Relaxed structures: amorphous SiO2/HfO2 with an oxide layer of 75% Zr and 25% Li

Each slab has the added oxide between SiO2 below and HfO2 above. Learned potentials melted, quenched and relaxed it. DFT then relaxed only its middle, for up to 12 steps.

A slab (Hf24Li2O109Si24Zr6), relaxed in r2SCAN:
165
Lattice="10.5 0 0 0 10.5 0 0 0 29" pbc="T T F"
O 7.251 0.693 5.443
O 4.544 0.043 5.527
O 0.292 7.362 5.474
O 1.915 9.595 5.598
O 9.718 9.804 5.559
O 3.735 7.748 5.668
O 5.562 2.706 5.917
O 0.119 4.393 5.891
Si 0.486 8.895 6.043
Si 3.477 9.357 6.049
Si 5.759 1.071 6.08
Si 8.717 0.44 6.175
O 9.642 1.796 6.173
O 4.323 5.068 6.173
Si 0.344 5.976 6.37
Si 3.5 6.407 6.63
Si 5.507 4.121 6.789
O 1.92 6.02 6.848
Si 10.071 3.192 6.886
O 6.832 5.11 6.92
O 9.479 6.137 7.3
O 8.28 10.356 7.646
O 5.866 0.78 7.676
O 8.721 3.647 7.651
O 0.529 8.757 7.677
O 3.595 9.379 7.677
Si 8.234 5.179 7.787
O 0.654 3.058 8.102
O 4.152 6.838 8.057
O 6.113 8.684 8.063
O 5.189 3.599 8.297
Si 6.819 10.139 8.33
Si 4.563 8.34 8.481
O 0.574 0.648 8.674
Si 0.458 9.596 9.05
O 7.75 5.606 9.338
Si 0.636 2.097 9.382
Si 5.544 3.382 9.869
O 4.32 8.966 9.94
O 9.705 9.157 9.919
O 6.938 10.208 9.949
O 1.707 9.132 10.012
O 2.067 2.302 10.078
O 9.902 2.344 10.331
O 7.019 2.908 10.312
O 5.366 4.855 10.5
Si 6.678 5.801 10.621
O 4.558 2.354 10.701
O 5.862 7.204 10.73
Si 3.036 9.331 10.863
Si 3.084 1.901 11.23
O 0.113 6.932 11.161
Si 9.796 8.323 11.311
Zr 8.788 3.593 11.408
Si 7.27 9.543 11.409
O 3.147 0.305 11.471
O 8.177 8.187 11.51
Li 6.339 1.622 11.614
O 7.503 5.444 11.986
Si 5.029 7.889 11.971
O 3.421 8.243 12.03
O 10.455 4.545 12.063
O 7.948 0.213 12.238
O 5.878 9.237 12.215
O 2.384 5.719 12.298
Si 0.761 5.896 12.259
O 10.486 9.106 12.528
O 2.589 2.555 12.618
O 8.504 2.624 12.94
O 5.167 6.845 13.248
O 6.002 1.908 13.479
O 0.482 6.531 13.782
Hf 3.522 5.695 13.915
Hf 7.825 1.051 14.042
O 4.847 4.258 14.105
Zr 7.124 6.273 14.121
Si 2.274 2.559 14.213
O 8.374 7.727 14.368
Zr 0.06 8.65 14.453
Si 5.16 2.721 14.571
O 2.099 4.155 14.584
O 3.694 1.983 14.88
O 1.818 9.377 14.949
O 1.284 1.579 14.957
O 7.787 4.675 14.978
O 9.23 10.055 15.112
O 6.537 10.251 15.083
O 8.742 2.147 15.452
Hf 0.881 5.554 15.59
O 2.822 6.477 15.639
O 6.39 7.141 15.889
O 5.905 2.697 15.971
Si 8.578 3.65 15.96
Zr 7.6 9.002 15.963
Li 10.248 1.129 16.068
O 10.06 4.26 16.146
Zr 2.656 0.186 16.159
O 10.433 7.307 16.161
O 3.238 9.06 17.314
O 1.129 0.392 17.386
O 7.839 3.492 17.407
O 7.89 0.544 17.505
O 4.598 0.713 17.461
O 4.577 5.547 17.635
Hf 6.32 1.79 17.659
O 1.281 5.592 17.653
Hf 3.02 7.035 17.83
O 8.252 6.112 17.919
Hf 6.254 6.771 17.942
O 7.002 8.656 18.006
Hf 10.141 6.996 18.139
O 9.595 8.834 18.5
O 4.676 7.822 18.844
O 1.413 7.94 18.792
O 2.836 3.23 18.968
Hf 4.462 9.851 18.983
O 6.062 3.097 19.139
O 9.955 3.333 19.137
Hf 0.951 9.915 19.113
Zr 8.258 4.405 19.178
Hf 8.109 10.027 19.169
Hf 1.183 4.256 19.282
Hf 4.467 4.332 19.271
O 6.229 0.344 19.617
O 2.788 0.149 19.695
O 6.353 5.656 19.684
O 2.864 5.758 19.699
O 9.831 0.481 19.759
O 9.954 5.767 19.752
O 4.577 4.491 21.348
O 1.078 9.744 21.347
O 4.575 9.74 21.349
O 8.074 9.743 21.346
O 1.077 4.493 21.35
O 8.074 4.493 21.351
O 1.077 1.77 21.543
O 4.576 1.767 21.543
O 8.075 1.769 21.542
O 1.075 7.018 21.541
O 4.576 7.015 21.543
O 8.075 7.018 21.542
Hf 2.825 0.653 21.834
Hf 6.325 0.652 21.833
Hf 9.826 0.655 21.83
Hf 2.824 5.902 21.831
Hf 6.325 5.902 21.834
Hf 9.825 5.904 21.834
Hf 1.077 3.238 22.934
Hf 4.577 3.237 22.932
Hf 8.076 3.238 22.933
Hf 1.077 8.488 22.93
Hf 4.576 8.486 22.932
Hf 8.076 8.489 22.93
O 2.826 4.529 23.305
O 6.323 4.529 23.306
O 9.825 4.532 23.307
O 2.825 9.779 23.306
O 6.326 9.779 23.305
O 9.825 9.781 23.299
O 2.826 2.088 23.36
O 6.326 2.088 23.359
O 9.826 2.09 23.358
O 2.825 7.338 23.356
O 6.326 7.338 23.359
O 9.826 7.341 23.358

A slab (Hf24Li2O109Si24Zr6), relaxed in r2SCAN:
165
Lattice="10.5 0 0 0 10.5 0 0 0 29" pbc="T T F"
O 6.674 5.241 5.362
O 9.338 4.465 5.502
O 5.724 2.921 5.606
O 8.583 6.984 5.591
O 5.652 0.36 5.735
O 3.814 4.537 5.817
O 0.122 8.522 5.833
O 7.84 9.416 5.829
O 0.932 2.723 5.878
Si 8.158 5.497 5.991
O 5.369 8.294 5.982
O 1.144 0.239 6.076
Si 5.435 4.437 6.06
O 3.397 1.702 6.169
O 3.029 6.829 6.198
Si 9.041 8.372 6.247
Si 5.002 1.686 6.352
Si 6.322 9.556 6.395
Si 0.051 3.935 6.456
Si 1.845 1.586 6.578
O 1.177 5.092 6.678
O 2.973 9.179 6.723
Si 1.333 9.261 6.68
Si 2.759 5.348 6.779
Si 4.019 7.942 6.813
O 5.596 4.886 7.622
O 8.157 5.403 7.619
O 5.412 1.902 7.897
O 9.838 3.473 7.851
O 8.956 8.503 7.869
O 6.14 9.698 8.013
O 1.737 1.59 8.198
O 4.577 7.365 8.25
O 0.969 8.95 8.237
O 3.217 5.222 8.362
Si 8.679 4.283 8.669
Si 4.744 5.787 8.675
O 9.903 0.354 8.931
Si 9.995 9.21 8.882
O 7.448 3.324 9.127
Si 6.096 2.411 9.28
Si 0.814 1.098 9.454
Si 5.835 10.043 9.554
O 4.229 10.049 9.774
O 5.858 5.853 9.879
O 6.451 0.992 9.992
O 8.716 5.142 10.051
O 5.005 3.254 10.188
O 1.681 10.495 10.29
O 0.545 2.38 10.392
O 9.768 8.615 10.361
O 6.53 8.914 10.458
Si 7.248 5.485 10.733
Si 3.051 9.871 10.87
O 2.951 8.293 11.323
O 7.637 6.786 11.57
Si 5.127 4.008 11.662
O 0.653 4.656 11.727
O 6.722 4.35 11.767
Si 6.938 8.214 11.847
Si 0.601 3.042 11.88
Si 9.64 9.077 11.921
O 9.892 0.172 12.001
O 4.23 5.349 11.984
O 3.418 0.172 12.224
O 8.137 9.006 12.547
O 9.745 2.644 12.685
Zr 3.865 7.266 12.726
O 1.86 2.557 12.779
O 4.679 2.973 12.818
O 5.656 8.024 12.779
O 0.057 8.061 12.778
Zr 0.478 6.115 13.024
Si 9.254 1.169 13.14
O 7.66 1.194 13.39
Zr 3.457 1.597 13.526
Li 3.426 4.519 13.841
O 2.33 6.222 13.802
O 9.985 0.622 14.485
O 10.176 5.319 14.56
O 3.567 8.282 14.65
O 4.738 0.326 14.661
Zr 6.613 1.213 15.066
O 4.648 5.559 15.079
O 5.278 2.962 15.446
O 2.566 1.336 15.504
O 2.488 3.921 15.609
Hf 3.184 6.733 15.838
Si 5.522 4.487 15.969
Hf 3.545 9.895 16.045
Zr 0.593 0.845 16.055
O 7.724 2.427 16.121
Hf 0.666 4.547 16.11
O 1.565 9.515 16.144
O 7.223 10.115 16.14
Li 0.35 8.04 16.151
O 6.929 5.228 16.315
O 10.373 2.719 16.381
O 1.346 6.492 16.491
Hf 3.119 2.695 17.182
O 3.981 8.069 17.241
O 4.364 0.808 17.418
O 4.612 4.357 17.406
O 9.664 0.568 17.623
O 9.652 4.713 17.64
O 9.065 7.834 17.645
Hf 8.607 2.637 17.79
Hf 7.992 5.949 17.893
Zr 7.984 9.762 17.89
O 1.717 1.384 18.012
O 1.782 3.969 18.094
O 7.234 1.192 18.616
O 7.298 4.056 18.707
O 6.322 6.495 18.802
O 6.292 9.281 18.82
Hf 4.805 7.895 19.135
O 1.246 9.355 19.117
Hf 5.322 0.717 19.179
Hf 0.392 0.608 19.295
Hf 0.37 4.63 19.326
Hf 5.403 4.553 19.269
Hf 0.007 7.859 19.296
O 1.246 6.356 19.423
O 4.427 2.644 19.523
O 9.831 2.612 19.591
O 9.17 6.104 19.741
O 4.07 6.071 19.76
O 9.252 9.637 19.76
O 4.037 9.678 19.786
O 0.028 0.875 21.376
O 5.277 0.867 21.372
O 0.022 4.384 21.373
O 5.271 4.37 21.367
O 0.03 7.889 21.384
O 5.278 7.865 21.375
O 2.747 0.873 21.568
O 7.997 0.874 21.572
O 2.741 4.373 21.56
O 7.994 4.379 21.567
O 2.748 7.876 21.571
O 8 7.878 21.579
Hf 3.858 2.624 21.849
Hf 3.862 6.122 21.85
Hf 9.107 2.628 21.853
Hf 9.112 6.128 21.863
Hf 3.863 9.624 21.855
Hf 9.116 9.628 21.867
Hf 1.274 0.877 22.961
Hf 6.523 0.871 22.96
Hf 1.274 4.377 22.956
Hf 6.519 4.372 22.955
Hf 1.28 7.878 22.966
Hf 6.525 7.871 22.963
O 5.222 2.623 23.325
O 10.473 2.635 23.327
O 5.226 6.116 23.328
O 10.481 6.132 23.336
O 5.228 9.62 23.333
O 10.479 9.636 23.347
O 2.417 2.627 23.378
O 7.664 2.624 23.378
O 2.424 6.122 23.378
O 7.669 6.121 23.387
O 2.423 9.628 23.384
O 7.669 9.625 23.389

A slab (Hf24Li2O109Si24Zr6), relaxed in r2SCAN:
165
Lattice="10.5 0 0 0 10.5 0 0 0 29" pbc="T T F"
O 9.456 5.36 5.396
O 6.75 5.894 5.417
O 4.896 7.964 5.392
O 4.37 0.25 5.692
O 0.571 7.324 5.692
O 1.628 4.806 5.778
O 4.18 5.397 5.85
O 2.514 9.02 5.793
Si 5.356 6.507 6.011
O 3.513 2.834 6.137
Si 0.357 5.767 6.131
Si 4.083 9.208 6.116
O 0.042 10.028 6.146
O 6.089 2.103 6.159
Si 8.049 5.33 6.223
Si 1.043 8.726 6.353
Si 4.574 1.642 6.51
Si 3.06 4.377 6.451
O 7.927 3.803 6.731
O 8.487 1.21 6.928
Si 7.349 2.369 7.139
Si 9.803 0.37 7.35
O 8.207 6.273 7.543
O 5.62 6.753 7.593
O 4.476 9.098 7.697
O 0.142 5.611 7.752
O 1.114 8.47 7.945
O 4.504 1.344 8.115
O 0.369 1.413 8.055
O 2.906 4.525 8.074
Si 4.758 7.742 8.531
O 9.441 9.755 8.479
O 6.78 2.412 8.675
Si 9.351 6.058 8.657
O 3.315 7.041 8.697
Si 0.017 8.71 9.103
Si 3.612 5.382 9.241
O 5.091 4.56 9.377
O 2.458 1.929 9.488
Si 0.866 2.018 9.477
O 9.65 7.416 9.459
Si 3.839 1.145 9.59
O 0.519 3.581 9.65
Si 5.9 3.182 9.847
O 8.943 5.058 9.839
O 5.519 7.794 9.943
O 3.464 10.154 10.245
O 0.847 9.288 10.315
O 4.884 2.051 10.474
Si 10.229 4.476 10.722
O 0.277 1.268 10.783
O 3.071 5.367 10.753
Li 7.33 5.601 10.947
O 6.883 3.744 11.044
Si 2.253 9.355 11.102
O 0.59 5.743 11.218
O 6.811 9.65 11.323
Si 6.079 8.255 11.378
O 2.508 7.804 11.473
Si 2.083 6.234 11.744
O 9.478 3.61 11.823
O 7.781 1.534 12.04
O 7.03 7.042 12.074
Si 7.956 3.093 12.167
Si 0.957 1.184 12.262
O 1.898 10.311 12.371
O 1.997 2.39 12.473
O 5.108 8.219 12.727
Zr 6.827 0.151 13.123
O 2.15 5.91 13.294
O 5.102 0.962 13.397
O 10.306 1.09 13.367
O 7.722 3.747 13.606
Si 6.366 7.511 13.605
Zr 3.504 2.049 13.778
O 7.196 8.757 14.203
O 4.011 3.744 14.594
O 6.08 6.306 14.597
O 8.022 0.79 14.681
Si 9.604 1.068 14.829
O 2.513 1.088 15.101
O 9.983 5.433 15.075
O 0.896 8.067 15.068
Zr 1.353 6.233 15.159
Zr 8.603 4.121 15.374
O 9.887 2.494 15.593
Li 8.351 9.494 15.643
Zr 4.942 5.015 15.739
O 10.179 10.37 15.715
Zr 1.713 9.856 15.815
O 3.417 8.915 15.908
O 6.664 3.798 16.104
O 3.239 6.159 16.099
O 0.959 6.139 17.398
O 8.713 3.709 17.504
O 4.594 3.818 17.485
Hf 3.589 7.796 17.488
O 8.483 8.892 17.522
O 1.587 0.887 17.592
O 1.526 3.481 17.567
O 5.316 6.355 17.553
O 1.467 8.709 17.632
O 5.334 8.901 17.605
O 8.399 1.236 17.655
O 5.022 1.282 17.656
O 8.469 6.371 17.664
Hf 6.733 2.495 17.753
Hf 10.284 2.391 17.876
Hf 3.2 2.384 18.03
Hf 10.18 7.639 17.987
Hf 6.872 7.701 18.126
Hf 1.48 5.011 19.047
Hf 8.524 4.992 19.144
Hf 4.889 5.056 19.148
Hf 5.101 10.308 19.123
Hf 8.512 10.34 19.135
O 6.704 3.91 19.157
O 3.375 9.148 19.172
Hf 1.563 10.132 19.194
O 3.226 6.377 19.343
O 10.274 3.853 19.372
O 10.23 9.124 19.399
O 10.276 1.156 19.532
O 3.192 3.816 19.495
O 6.857 9.146 19.541
O 3.249 1.127 19.619
O 6.758 1.189 19.589
O 10.24 6.416 19.616
O 6.761 6.387 19.665
O 1.504 0.015 21.258
O 5.014 0.015 21.259
O 8.505 0.014 21.262
O 1.505 5.266 21.258
O 5.011 5.266 21.26
O 8.505 5.263 21.262
O 1.504 2.539 21.451
O 5.007 2.54 21.453
O 8.504 2.538 21.459
O 1.506 7.79 21.45
O 5.009 7.79 21.454
O 8.507 7.789 21.456
Hf 3.256 1.426 21.742
Hf 6.755 1.423 21.747
Hf 10.254 1.424 21.745
Hf 3.257 6.676 21.742
Hf 6.758 6.673 21.746
Hf 10.255 6.675 21.744
Hf 1.506 4.01 22.84
Hf 5.006 4.01 22.843
Hf 8.505 4.009 22.845
Hf 1.508 9.26 22.841
Hf 5.01 9.26 22.843
Hf 8.508 9.259 22.845
O 6.757 0.05 23.221
O 3.257 0.052 23.211
O 10.256 0.052 23.218
O 3.255 5.302 23.212
O 6.755 5.3 23.219
O 10.254 5.302 23.216
O 3.254 2.862 23.266
O 6.753 2.859 23.273
O 10.256 2.861 23.27
O 3.257 8.112 23.267
O 6.758 8.109 23.272
O 10.259 8.111 23.268

A slab (Hf24Li2O109Si24Zr6), relaxed in r2SCAN:
165
Lattice="10.5 0 0 0 10.5 0 0 0 29" pbc="T T F"
O 3.771 7.743 5.378
O 9.585 5.311 5.482
O 9.465 2.635 5.605
O 9.933 0.17 5.656
O 1.26 6.575 5.655
O 5.697 9.625 5.659
O 1.648 9.165 5.756
O 7.476 1.032 6.019
O 9.752 8.157 6.035
O 6.062 6.858 6.149
Si 2.315 7.725 6.074
Si 10.224 6.617 6.22
Si 5.131 8.196 6.165
Si 9.016 1.282 6.372
O 4.958 1.707 6.355
Si 9.757 3.975 6.41
Si 0.182 9.459 6.372
Si 6.038 0.501 6.482
O 5.662 4.224 6.724
O 0.708 3.971 7.127
Si 4.71 3.021 7.293
O 3.136 3.356 7.321
Si 5.891 5.716 7.323
O 8.655 4.036 7.598
O 2.402 7.455 7.685
O 4.741 8.423 7.736
O 9.818 6.382 7.791
O 0.458 9.829 7.948
O 6.136 0.165 8.041
O 9.345 1.273 7.993
Si 1.774 3.389 8.192
O 4.539 5.926 8.215
O 7.151 5.95 8.312
Si 8.667 5.42 8.432
Si 3.788 7.325 8.491
O 1.317 1.88 8.623
Si 0.189 0.711 8.782
O 5.104 2.772 8.838
Si 5.615 10.254 9.498
O 1.872 4.206 9.591
O 4.032 10.013 9.812
O 9.018 5.079 9.962
O 6.392 8.932 9.999
O 3.752 7.521 10.098
O 0.065 0.533 10.349
Si 4.867 2.348 10.373
O 5.841 1.038 10.515
O 3.272 2.25 10.65
O 8.483 7.473 10.672
Si 2.296 3.526 11.009
Si 3.66 8.904 10.961
Si 7.584 8.723 11.071
O 8.206 10.247 11.086
Si 8.878 5.993 11.298
O 2.135 9.008 11.413
Si 9.675 0.128 11.612
O 5.431 3.219 11.632
O 1.036 2.99 11.866
O 3.183 4.56 11.882
O 10.296 6.11 12.054
Li 6.777 1.761 12.161
O 10.183 9.223 12.21
O 7.777 5.379 12.294
O 4.556 9.149 12.32
O 9.6 1.419 12.642
O 7.025 8.46 12.562
Si 1.227 9.014 12.734
Si 4.429 3.959 12.777
Si 0.119 2.641 13.135
Si 5.87 9.367 13.278
O 6.4 0.403 13.432
O 5.301 5.059 13.499
O 1.402 10.333 13.608
O 1.356 7.737 13.695
O 3.768 2.862 13.774
O 9.964 3.98 13.815
Zr 0.015 6.32 14.011
O 7.12 3.011 14.223
Hf 7.188 5.013 14.169
O 0.845 2.103 14.524
O 8.593 6.569 14.611
O 5.898 8.817 14.796
O 9.374 8.96 15.037
Zr 6.939 1.397 15.212
Hf 0.159 10.447 15.204
Zr 3.196 1.981 15.482
O 1.043 5.409 15.498
Zr 7.607 8.125 15.598
O 9.015 1.073 15.666
O 6.22 6.136 15.66
O 5.086 1.385 15.848
Hf 0.13 3.643 15.868
O 2.069 0.315 16.023
O 8.745 4.455 16.216
O 2.164 3.287 16.55
O 7.459 9.695 17.096
O 0.048 9.883 17.379
O 7.248 1.873 17.464
Zr 5.417 6.042 17.458
O 3.564 7.179 17.486
O 7.386 7.235 17.526
O 0.056 1.974 17.573
O 0.105 7.031 17.6
O 0.197 4.611 17.74
Hf 8.828 0.58 17.785
Li 5.308 0.727 17.77
O 3.526 1.456 17.824
Hf 1.958 5.726 17.843
O 4.002 4.647 17.914
Zr 8.838 5.627 17.889
Hf 1.698 0.617 17.959
O 6.773 4.748 18.201
O 5.314 9.545 18.876
Hf 0.081 8.365 19.03
Hf 3.54 3.033 19.05
Hf 7.21 3.043 19.104
Hf 3.734 8.342 19.13
Hf 7.131 8.558 19.054
O 2.013 9.488 19.05
Hf 0.151 3.237 19.209
O 8.862 9.616 19.284
O 1.934 4.337 19.362
O 8.904 4.288 19.412
O 1.884 6.995 19.53
O 5.433 7.048 19.482
O 1.776 1.838 19.624
O 8.883 1.77 19.558
O 5.388 2.245 19.571
O 8.895 7.093 19.597
O 0.13 2.99 21.229
O 3.636 2.989 21.222
O 7.134 2.99 21.225
O 0.135 8.241 21.239
O 3.637 8.242 21.239
O 7.138 8.244 21.24
O 0.134 0.463 21.426
O 3.635 0.462 21.425
O 7.135 0.463 21.433
O 0.136 5.715 21.426
O 3.636 5.715 21.422
O 7.135 5.718 21.427
Hf 1.885 1.579 21.709
Hf 5.384 1.578 21.71
Hf 8.884 1.581 21.714
Hf 1.886 6.832 21.72
Hf 5.385 6.833 21.719
Hf 8.886 6.833 21.721
Hf 0.134 4.244 22.813
Hf 3.635 4.242 22.807
Hf 7.133 4.242 22.811
Hf 0.134 9.497 22.821
Hf 3.634 9.496 22.822
Hf 7.135 9.495 22.825
O 1.884 0.146 23.243
O 5.381 0.144 23.246
O 8.886 0.145 23.247
O 5.383 2.948 23.18
O 1.886 2.951 23.178
O 8.881 2.95 23.186
O 1.886 5.391 23.24
O 5.382 5.389 23.24
O 8.884 5.391 23.241
O 1.885 8.203 23.193
O 5.386 8.2 23.195
O 8.887 8.203 23.196

A slab (Hf24Li2O109Si24Zr6), relaxed in r2SCAN:
165
Lattice="10.5 0 0 0 10.5 0 0 0 29" pbc="T T F"
O 0.125 0.099 5.299
O 0.422 7.996 5.356
O 2.744 9.601 5.506
O 8.546 9.056 5.603
O 8.246 1.367 5.723
Si 1.164 9.407 5.764
O 7.656 3.997 5.907
O 8.871 6.288 5.866
Si 9.131 0.048 6.005
Si 9.46 7.758 6.086
O 6.388 6.367 6.443
O 4.395 0.877 6.455
O 4.925 8.612 6.521
Si 7.702 5.45 6.642
Si 7.792 2.586 6.713
Si 3.871 9.848 6.691
O 3.899 6.18 7.163
Si 5.206 7.167 7.204
O 3.931 3.467 7.267
O 6.352 2.299 7.367
O 1.158 9.436 7.376
Si 4.771 2.083 7.499
O 9.299 10.493 7.635
O 9.624 7.905 7.722
O 8.867 2.793 7.924
Si 3.706 4.853 8.099
O 7.91 5.144 8.248
Si 10.282 9.322 8.182
O 3.472 9.816 8.278
O 2.251 5.004 8.797
O 5.641 7.363 8.768
O 4.45 1.598 9.012
Si 8.786 3.986 9.035
O 10.263 4.519 9.297
O 4.806 4.905 9.332
Si 3.42 0.426 9.424
O 1.983 1.185 9.506
O 10.195 9.52 9.784
Si 1.17 4.828 9.989
Si 5.454 6.296 9.996
O 8.07 3.606 10.411
O 7.862 0.409 10.643
Si 9.475 0.082 10.771
O 10.246 1.502 10.773
Si 1.321 1.851 10.843
O 6.758 5.818 10.809
O 1.065 6.236 10.762
O 3.831 10.281 10.824
O 1.575 3.471 10.863
O 4.399 6.83 11.095
Li 4.604 3.638 11.221
O 1.743 8.849 11.486
Si 7.36 4.487 11.568
Si 1.251 7.349 11.96
Si 2.736 10.035 12.016
O 1.969 1.022 12.085
Si 7.609 0.016 12.229
O 6.233 3.599 12.285
O 9.228 9.951 12.302
O 6.524 9.402 12.522
Si 3.954 6.307 12.591
O 4.049 4.697 12.713
O 8.381 4.995 12.695
O 2.46 6.763 12.824
O 10.444 7.471 12.855
O 7.58 1.245 13.293
O 3.491 9.734 13.38
O 4.923 6.911 13.744
O 8.005 7.228 14.111
Zr 5.341 3.968 14.181
Si 8.363 5.627 14.189
Zr 6.194 8.408 14.257
Zr 9.794 8.688 14.315
O 0.91 9.833 14.441
Si 8.101 0.966 14.84
O 4.451 2.388 14.81
O 9.757 5.273 14.884
O 8.006 9.804 14.94
O 9.618 1.445 15.104
O 7.129 4.948 15.129
Zr 2.641 10.136 15.216
O 2.192 6.894 15.371
O 5.147 9.593 15.521
O 4.081 4.825 15.578
Li 5.383 0.985 15.751
O 7.088 1.736 15.822
O 10.116 7.8 16.009
O 2.278 1.423 16.13
O 6.106 7.309 16.101
Zr 0.567 6.068 16.202
O 1.335 3.841 16.425
Hf 3.854 6.703 16.395
Hf 3.395 3.127 16.526
Zr 0.213 2.162 16.608
O 2.278 9.226 16.908
Hf 7.153 5.851 17.213
O 5.231 3.036 17.353
O 9.129 2.899 17.549
Hf 6.137 9.093 17.485
O 5.428 0.49 17.71
O 2.192 6.084 17.689
O 9.279 5.796 17.775
O 4.363 8.117 17.777
Hf 7.001 2.064 17.882
O 5.135 5.732 17.913
O 7.908 0.164 18.027
O 7.497 7.615 18.165
O 0.337 0.86 18.266
O 7.16 4.151 18.497
O 3.185 3.804 18.588
Hf 1.821 9.889 18.65
Si 2.152 5.024 18.927
O 2.952 1.011 19.13
O 0.094 8.921 19.192
Hf 9.218 4.079 19.317
O 0.683 4.506 19.29
Hf 5.177 4.127 19.379
Hf 9.123 7.487 19.428
Hf 9.261 0.26 19.459
Hf 4.725 0.414 19.649
O 5.701 9.099 19.567
Hf 4.623 7.318 19.68
O 5.76 2.151 19.758
O 8.503 2.144 19.934
O 3.056 9.032 20.033
O 2.96 5.864 20.062
O 8.265 9.136 20.148
O 8.472 5.734 20.157
O 5.706 5.781 20.304
O 4.224 0.419 21.695
O 9.476 0.42 21.706
O 4.224 3.926 21.7
O 9.475 3.922 21.708
O 4.223 7.418 21.697
O 9.476 7.417 21.707
O 1.697 0.419 21.893
O 6.949 0.42 21.896
O 1.694 3.922 21.887
O 6.95 3.921 21.897
O 1.694 7.416 21.893
O 6.948 7.42 21.899
Hf 2.813 2.171 22.175
Hf 8.066 2.17 22.187
Hf 2.814 5.67 22.179
Hf 8.066 5.672 22.191
Hf 2.812 9.168 22.177
Hf 8.064 9.17 22.189
Hf 0.231 0.418 23.288
Hf 5.474 0.419 23.281
Hf 0.232 3.919 23.288
Hf 5.478 3.92 23.284
Hf 0.229 7.417 23.291
Hf 5.474 7.419 23.285
O 4.181 2.171 23.649
O 4.181 9.171 23.65
O 1.379 2.172 23.704
O 6.623 2.17 23.708
O 9.436 2.17 23.662
O 1.378 5.665 23.711
O 4.18 5.679 23.658
O 6.622 5.668 23.712
O 9.433 5.676 23.667
O 1.379 9.167 23.71
O 6.623 9.17 23.713
O 9.437 9.171 23.66
